Relaxed structures: La6NO5

Films of La6NO5 with (010) faces were cut to different thicknesses. Each has the bulk's composition, and bare surfaces. Indices refer to the conventional cell of the ordered crystal (C2/m). On the cubic axes of the simpler crystal in which N and O aren't told apart, (010) is of the type {110}. The in-plane lattice was held at the bulk's, and all atoms relaxed.

La6NO5 (C2/m), relaxed in PBEsol:
{"group": "C2/m", "cell": {"a": 6.265, "b": 10.858, "c": 6.272, "beta": 109.5}, "sites": [["La", "4i", 0.2488, 0.5, 0.2526], ["La", "8j", 0.2484, 0.3345, 0.7489], ["N", "2d", 0, 0.5, 0.5], ["O", "2a", 0, 0, 0], ["O", "4g", 0, 0.3366, 0], ["O", "4h", 0, 0.1673, 0.5]]}

La6NO5 (C2/m), relaxed in r2SCAN+rVV10:
{"group": "C2/m", "cell": {"a": 6.309, "b": 10.933, "c": 6.315, "beta": 109.5}, "sites": [["La", "4i", 0.2487, 0.5, 0.2529], ["La", "8j", 0.2482, 0.3346, 0.7487], ["N", "2d", 0, 0.5, 0.5], ["O", "2a", 0, 0, 0], ["O", "4g", 0, 0.3365, 0], ["O", "4h", 0, 0.1673, 0.5]]}

The (010) surface of La6NO5 (C2/m), 5.4 Å film, relaxed in r2SCAN:
12
Lattice="6.3384 0.0003 0 -2.1134 5.9668 0 0 0 16.6335" pbc="T T F"
La 4.201 1.46 6.541
La 0.024 4.507 6.541
O 0 0 6.707
O 2.113 2.984 6.705
N 3.169 0 8.317
La 1.047 1.498 8.317
O -1.057 2.983 8.317
La 3.178 4.469 8.317
O 0 0 9.927
O 2.113 2.984 9.928
La 4.201 1.46 10.093
La 0.024 4.507 10.093

The (010) surface of La6NO5 (C2/m), 5.4 Å film, relaxed in PBEsol:
12
Lattice="6.2716 0 0 -2.0914 5.9059 0 0 0 16.6335" pbc="T T F"
La 4.163 1.453 6.587
La 0.017 4.453 6.587
O 0 0 6.692
O 2.09 2.953 6.691
N 3.136 0 8.317
La 1.038 1.482 8.317
O -1.046 2.953 8.317
La 3.143 4.424 8.317
O 0 0 9.942
O 2.09 2.953 9.942
La 4.163 1.453 10.047
La 0.017 4.453 10.047

The (010) surface of La6NO5 (C2/m), 5.4 Å film, relaxed in r2SCAN+rVV10:
12
Lattice="6.3142 -0.0005 0 -2.106 5.9471 0 0 0 16.6335" pbc="T T F"
La 4.187 1.457 6.539
La 0.021 4.49 6.539
O 0 0 6.705
O 2.104 2.973 6.703
N 3.157 0 8.317
La 1.043 1.493 8.317
O -1.053 2.974 8.317
La 3.165 4.454 8.317
O 0 0 9.929
O 2.104 2.973 9.93
La 4.187 1.457 10.094
La 0.021 4.49 10.094

The (010) surface of La6NO5 (C2/m), 10.9 Å film, relaxed in r2SCAN:
24
Lattice="6.3384 0.0003 0 -2.1134 5.9668 0 0 0 22.0624" pbc="T T F"
La 4.204 1.467 6.483
La 0.021 4.501 6.483
O 0 0 6.744
O 2.113 2.984 6.735
N 3.169 0 8.112
O -1.057 2.983 8.153
La 1.063 1.489 8.285
La 3.162 4.478 8.285
O 0 0 10.107
La 4.224 1.484 10.105
O 2.113 2.984 10.142
La 0.001 4.483 10.105
O 3.169 0 11.92
La 1.057 1.499 11.957
O -1.057 2.983 11.955
La 3.168 4.468 11.957
La 4.219 1.495 13.778
La 0.006 4.472 13.778
O 0 0 13.909
N 2.113 2.984 13.95
O 3.169 0 15.328
O -1.057 2.983 15.319
La 1.077 1.517 15.579
La 3.148 4.45 15.579

The (010) surface of La6NO5 (C2/m), 10.9 Å film, relaxed in PBEsol:
24
Lattice="6.2716 0 0 -2.0914 5.9059 0 0 0 22.0624" pbc="T T F"
La 4.166 1.459 6.562
La 0.014 4.447 6.562
O 2.09 2.953 6.745
O 0 0 6.755
N 3.136 0 8.155
O -1.046 2.953 8.191
La 1.051 1.475 8.315
La 3.129 4.431 8.315
O 0 0 10.127
La 4.181 1.471 10.112
La -0.001 4.435 10.112
O 2.09 2.953 10.164
O 3.136 0 11.899
O -1.046 2.953 11.935
La 1.045 1.482 11.95
La 3.135 4.424 11.95
La 4.175 1.478 13.748
La 0.005 4.428 13.748
O 0 0 13.872
N 2.09 2.953 13.908
O 3.136 0 15.317
O -1.046 2.953 15.308
La 1.059 1.494 15.5
La 3.121 4.412 15.5

The (010) surface of La6NO5 (C2/m), 10.9 Å film, relaxed in r2SCAN+rVV10:
24
Lattice="6.3142 -0.0005 0 -2.106 5.9471 0 0 0 22.0624" pbc="T T F"
La 4.19 1.462 6.491
La 0.018 4.485 6.491
O 2.104 2.973 6.741
O 0 0 6.75
N 3.157 0 8.124
O -1.053 2.974 8.164
La 1.058 1.485 8.298
La 3.15 4.462 8.298
O 0 0 10.11
La 4.209 1.48 10.107
O 2.104 2.973 10.145
La 0 4.467 10.107
O 3.157 0 11.917
La 1.053 1.493 11.955
O -1.053 2.974 11.952
La 3.156 4.454 11.955
La 4.203 1.488 13.765
La 0.005 4.458 13.765
O 0 0 13.899
N 2.104 2.973 13.939
O 3.157 0 15.321
O -1.053 2.974 15.312
La 1.071 1.511 15.571
La 3.137 4.435 15.571

The (010) surface of La6NO5 (C2/m), 16.3 Å film, relaxed in r2SCAN:
36
Lattice="6.3384 0.0003 0 -2.1134 5.9668 0 0 0 27.4914" pbc="T T F"
La 4.2 1.466 6.449
La 0.025 4.501 6.449
O 0 0 6.723
O 2.113 2.984 6.705
N 3.169 0 8.078
O -1.057 2.983 8.121
La 1.063 1.49 8.254
La 3.162 4.477 8.254
O 0 0 10.08
La 4.223 1.485 10.073
O 2.113 2.984 10.116
La 0.002 4.482 10.073
O 3.169 0 11.927
La 1.06 1.503 11.929
La 3.165 4.464 11.929
O -1.057 2.983 11.97
O 0 0 13.746
La 4.201 1.502 13.746
N 2.113 2.984 13.746
La 0.024 4.465 13.746
O -1.057 2.983 15.522
O 3.169 0 15.565
La 1.06 1.503 15.562
La 3.165 4.464 15.562
O 0 0 17.411
La 4.223 1.485 17.419
O 2.113 2.984 17.375
La 0.002 4.482 17.419
La 1.063 1.49 19.238
La 3.162 4.477 19.238
N 3.169 0 19.414
O -1.057 2.983 19.37
O 0 0 20.769
O 2.113 2.984 20.786
La 4.2 1.466 21.042
La 0.025 4.501 21.042

The (010) surface of La6NO5 (C2/m), 16.3 Å film, relaxed in PBEsol:
36
Lattice="6.2716 0 0 -2.0914 5.9059 0 0 0 27.4914" pbc="T T F"
La 4.162 1.458 6.562
La 0.018 4.448 6.562
O 2.09 2.953 6.747
O 0 0 6.763
N 3.136 0 8.155
O -1.046 2.953 8.189
La 1.051 1.476 8.314
La 3.13 4.43 8.314
O 0 0 10.123
La 4.18 1.471 10.112
La 0.001 4.435 10.112
O 2.09 2.953 10.162
O 3.136 0 11.937
La 1.047 1.485 11.949
La 3.133 4.421 11.949
O -1.046 2.953 11.981
O 0 0 13.746
La 4.161 1.484 13.746
N 2.09 2.953 13.746
La 0.019 4.422 13.746
La 1.047 1.485 15.543
O -1.046 2.953 15.511
La 3.133 4.421 15.543
O 3.136 0 15.554
O 2.09 2.953 17.33
O 0 0 17.369
La 4.18 1.471 17.379
La 0.001 4.435 17.379
La 1.051 1.476 19.177
La 3.13 4.43 19.177
N 3.136 0 19.337
O -1.046 2.953 19.302
O 0 0 20.728
O 2.09 2.953 20.745
La 4.162 1.458 20.93
La 0.018 4.448 20.93

The (010) surface of La6NO5 (C2/m), 16.3 Å film, relaxed in r2SCAN+rVV10:
36
Lattice="6.3142 -0.0005 0 -2.106 5.9471 0 0 0 27.4914" pbc="T T F"
La 4.186 1.462 6.468
La 0.022 4.484 6.468
O 0 0 6.737
O 2.104 2.973 6.721
N 3.157 0 8.1
O -1.053 2.974 8.142
La 1.058 1.486 8.277
La 3.151 4.461 8.277
O 0 0 10.092
La 4.207 1.481 10.086
O 2.104 2.973 10.128
La 0.001 4.465 10.086
O 3.157 0 11.931
La 1.055 1.496 11.935
La 3.153 4.45 11.935
O -1.053 2.974 11.973
O 0 0 13.746
La 4.187 1.495 13.746
N 2.104 2.973 13.746
La 0.021 4.452 13.746
O -1.053 2.974 15.518
O 3.157 0 15.561
La 1.055 1.496 15.556
La 3.153 4.45 15.556
O 0 0 17.4
La 4.207 1.481 17.405
O 2.104 2.973 17.363
La 0.001 4.465 17.405
La 1.058 1.486 19.215
La 3.151 4.461 19.215
O -1.053 2.974 19.35
N 3.157 0 19.391
O 0 0 20.755
O 2.104 2.973 20.771
La 4.186 1.462 21.023
La 0.022 4.484 21.023
